Relaxed surfaces of TeO2 (P21/c)

Miller indices refer to the conventional cell with roughly a = 4.9 Å, b = 7.5 Å, c = 9.7 Å, beta = 90.5°. A slab's termination, or an adsorbate's site, needn't be the most stable one. Unless it was free, the lattice is the bulk crystal's, which may come from another functional.

A (110) slab (48 O and 24 Te atoms), relaxed in r2SCAN+rVV10:
72
Lattice="8.913 0 0 0.2653 9.8954 0 0 0 25.9971" pbc="T T F"
O 0.639 3.025 7.049
Te 2.455 2.24 7.258
O 4.536 1.614 7.47
O 6.183 8.409 7.57
O 6.79 3.163 7.941
Te 8.47 4.398 7.942
Te 7.617 9.478 7.937
O 1.305 5.504 8.271
O 1.778 0.939 8.463
O 3.037 3.49 8.559
O 3.415 8.415 8.669
Te 4.771 7.097 8.813
Te 5.423 2.321 8.96
O 8.575 8.464 9.21
O 6.598 0.747 9.27
O 7.36 5.862 9.401
O 0.106 3.7 9.631
Te 2.007 4.817 9.886
O 3.652 5.934 9.934
Te 2.601 9.656 10.017
O 4.017 0.623 10.168
O 5.686 7.796 10.309
Te 8.043 7.055 10.646
O 0.946 6.442 10.738
Te 8.486 2.052 11.343
O 6.687 2.758 11.272
O 1.89 1.41 11.537
O 3.535 8.629 11.662
Te 5.267 9.443 11.786
O 3.965 3.282 12.087
Te 5.634 4.356 12.092
O 7.586 5.398 12.274
O 0.309 3.334 12.531
O 8.027 0.83 12.794
O 0.867 8.304 12.802
Te 2.239 6.968 12.923
Te 2.789 2.083 13.074
O 4.162 0.747 13.195
O 5.915 8.221 13.203
O 4.72 5.717 13.467
O 6.356 3.653 13.723
Te 8.307 4.695 13.905
O 1.064 5.769 13.91
Te 8.94 9.503 14.211
O 1.494 0.421 14.336
O 3.138 7.641 14.46
O 7.255 6.293 14.725
Te 5.455 6.998 14.654
O 4.082 2.609 15.259
Te 5.899 1.996 15.351
O 8.256 1.255 15.688
O 1.012 8.428 15.829
Te 2.693 9.29 15.98
O 1.377 3.116 16.064
Te 3.022 4.233 16.112
O 4.922 5.351 16.366
O 6.581 3.189 16.596
O 7.344 8.304 16.727
O 5.366 0.587 16.787
Te 8.519 6.73 17.037
Te 0.258 1.953 17.184
O 1.613 0.636 17.328
O 1.991 5.561 17.438
O 3.251 8.111 17.534
O 3.724 3.547 17.726
Te 5.472 4.653 18.055
O 7.152 5.888 18.056
Te 6.59 9.469 18.06
O 7.758 0.642 18.427
O 0.492 7.436 18.527
Te 2.573 6.81 18.739
O 4.389 6.026 18.949

A (001) slab (32 O and 16 Te atoms), relaxed in r2SCAN+rVV10:
48
Lattice="4.8255 0 0 0 7.4937 0 0 0 33.9009" pbc="T T F"
Te 1.864 3.586 7.438
O 3.271 2.377 7.687
O 2.534 5.143 8.119
O 0.054 0.301 8.642
O 0.771 3.151 8.958
Te 4.247 1.801 9.501
Te 4.135 5.932 9.731
O 2.824 7.145 10.242
O 3.449 4.365 10.791
O 0.909 1.582 10.945
O 0.395 6.313 11.412
Te 1.932 3.952 11.972
Te 1.555 0.217 12.068
O 2.769 2.409 12.7
O 2.463 5.283 13.224
O 0.209 0.654 13.443
O 0.166 3.537 13.625
Te 4.073 2.067 14.417
Te 4.079 5.303 14.596
O 3.126 3.852 15.364
O 3.153 6.733 15.64
O 0.817 2.109 15.769
O 0.533 4.94 16.281
Te 1.698 7.154 16.869
Te 1.413 3.407 17.032
O 2.578 1.194 17.62
O 2.294 5.856 18.131
O 4.783 2.986 18.261
O 4.81 0.105 18.537
Te 3.857 1.556 19.304
Te 3.863 5.814 19.484
O 2.945 7.284 20.276
O 2.902 4.401 20.458
O 0.647 1.536 20.677
O 0.341 6.156 21.201
Te 1.555 3.964 21.833
Te 1.178 0.205 21.929
O 2.716 2.566 22.489
O 2.202 5.328 22.956
O 4.487 0.618 23.11
O 0.286 3.398 23.658
Te 3.801 2.185 24.17
Te 3.689 5.547 24.4
O 2.34 6.898 24.943
O 3.056 4.047 25.259
O 0.576 1.396 25.782
O 4.665 6.124 26.214
Te 1.247 7.333 26.463
